Relaxed point defects in BaBiPb6 (Fm-3m)

Each is one defect in a periodic cell, named by the atoms that it adds and removes. Nearby atoms may have rearranged, and its site needn't be the most stable one. Unless it was free, the lattice is the bulk crystal's, which may come from another functional.

One interstitial H atom (BaBiHPb6), relaxed in r2SCAN+rVV10 with the lattice free:
9
Lattice="-5.7942 -0.2519 4.8559 0.0111 4.6013 4.5619 0.0308 5.1081 -5.0819" pbc="T T T"
Pb -0.031 6.283 -1.687
Bi -0.087 4.14 0.545
Pb -0.153 7.418 1.606
Pb -2.973 0.702 2.009
Pb -3.013 4.46 1.983
H -3.422 8.866 2.867
Pb -2.78 7.217 3.802
Ba -5.689 0.086 4.531
Pb -2.859 2.568 4.634
